Relaxed structures: P4/nmm WO3(001) on P-4m2 Si3Ge(110) [diamond structure (100)]

1 cell of WO3(001) on 1 of Si3Ge(110), with [010] along [1-10]; the film is strained by +3.6% and +3.2% in the plane and −3.9% along its normal. The learned potential PET-MAD placed the film on the substrate, for up to three pairs of terminations. DFT then relaxed up to 6 Å on each side of the interface, with the rest of the substrate held and the rest of the film rigid, and the same atoms of each slab alone.

The interface (9 Ge, 4 H, 36 O, 27 Si and 12 W atoms), relaxed in r2SCAN+rVV10:
88
Lattice="5.4703 0 0 0 5.496 0 0 0 61.44" pbc="T T F"
H 3.181 0.549 6.717
H 4.9 2.248 6.711
Si 4.038 1.404 7.584
H 0.775 4.768 7.963
H 1.963 3.562 8.097
Ge 5.4 0.074 8.945
Si 2.776 2.713 9.003
Si 1.348 1.402 10.318
Si 4.125 4.102 10.318
Si 0.007 2.755 11.697
Ge 2.729 5.493 11.681
Si 4.098 1.408 13.052
Si 1.374 4.09 13.062
Ge 0 0 14.426
Si 2.735 2.748 14.426
Si 1.368 1.401 15.793
Si 4.103 4.095 15.793
Ge 2.735 0 17.161
Si 0 2.748 17.161
Si 4.103 1.401 18.528
Si 1.368 4.095 18.528
Ge 0 0 19.896
Si 2.735 2.748 19.896
Si 1.368 1.401 21.264
Si 4.103 4.095 21.264
Ge 2.735 0 22.631
Si 0 2.748 22.631
Si 4.103 1.401 23.999
Si 1.368 4.095 23.999
Ge 0 0 25.366
Si 2.735 2.748 25.366
Si 1.354 1.403 26.746
Si 4.128 4.084 26.731
Ge 2.77 0.003 28.066
Si 5.426 2.719 28.154
Si 1.438 4.074 29.4
Si 4.069 1.352 29.577
Ge 0.157 0.007 30.772
Si 2.665 2.773 30.938
O 1.517 2.317 32.057
Si 4.227 4.148 32.053
O 5.012 3.558 33.464
O 5.223 0.944 33.903
W 1.134 2.532 33.958
O 2.542 1.184 34.052
O 2.205 3.976 34.088
W 3.775 5.395 34.156
O 1.033 2.291 35.803
O 4.006 4.755 35.852
O 2.572 0.751 37.698
O 5.3 0.785 37.718
W 1.441 2.147 37.695
O 2.619 3.471 37.689
O 5.361 3.558 37.723
W 4.209 4.896 37.782
O 1.164 2.144 39.566
O 3.913 4.879 39.614
W 1.473 2.133 41.417
O 2.572 0.751 41.468
O 5.3 0.785 41.487
O 2.619 3.471 41.459
O 5.361 3.558 41.493
W 4.209 4.896 41.551
O 1.164 2.144 43.335
O 3.913 4.879 43.383
O 2.572 0.751 45.237
W 1.473 2.133 45.187
O 2.619 3.471 45.228
O 5.3 0.785 45.257
O 5.361 3.558 45.262
W 4.209 4.896 45.321
O 1.164 2.144 47.105
O 3.913 4.879 47.153
O 2.572 0.751 49.007
O 5.3 0.785 49.026
W 1.473 2.133 48.956
O 2.619 3.471 48.998
O 5.361 3.558 49.032
W 4.209 4.896 49.091
O 1.094 2.14 50.877
O 3.898 4.889 50.899
W 1.284 2.139 52.623
O 2.46 0.809 52.873
O 2.465 3.466 52.871
O 5.283 0.801 52.981
O 5.287 3.481 52.982
W 4.08 4.887 53.06
O 3.778 4.892 54.727

The strained slab of P4/nmm WO3(001) alone (36 O and 12 W atoms), relaxed in r2SCAN+rVV10:
48
Lattice="5.4703 0 0 0 5.496 0 0 0 35.84" pbc="T T F"
O 1.094 2.017 6.582
W 1.099 2.307 8.25
O 2.503 3.515 8.336
O 5.162 3.514 8.347
O 2.504 0.677 8.429
O 5.165 0.675 8.436
W 3.834 4.997 8.691
O 1.125 2.096 10.384
O 3.828 4.848 10.438
W 1.425 2.097 12.182
O 2.536 0.715 12.294
O 5.264 0.749 12.313
O 2.583 3.434 12.285
O 5.325 3.521 12.319
W 4.173 4.86 12.377
O 1.128 2.108 14.161
O 3.878 4.843 14.209
W 1.437 2.097 16.012
O 2.536 0.715 16.063
O 5.264 0.749 16.082
O 2.583 3.434 16.054
O 5.325 3.521 16.088
W 4.173 4.86 16.147
O 1.128 2.108 17.93
O 3.878 4.843 17.979
O 2.536 0.715 19.833
W 1.437 2.097 19.782
O 2.583 3.434 19.824
O 5.264 0.749 19.852
O 5.325 3.521 19.858
W 4.173 4.86 19.916
O 1.128 2.108 21.7
O 3.878 4.843 21.748
O 2.536 0.715 23.602
O 5.264 0.749 23.622
W 1.437 2.097 23.552
O 2.583 3.434 23.593
O 5.325 3.521 23.627
W 4.173 4.86 23.686
O 1.058 2.104 25.472
O 3.862 4.853 25.494
W 1.248 2.103 27.218
O 2.424 0.773 27.468
O 2.429 3.429 27.467
O 5.247 0.765 27.577
O 5.251 3.445 27.577
W 4.044 4.851 27.655
O 3.742 4.856 29.322
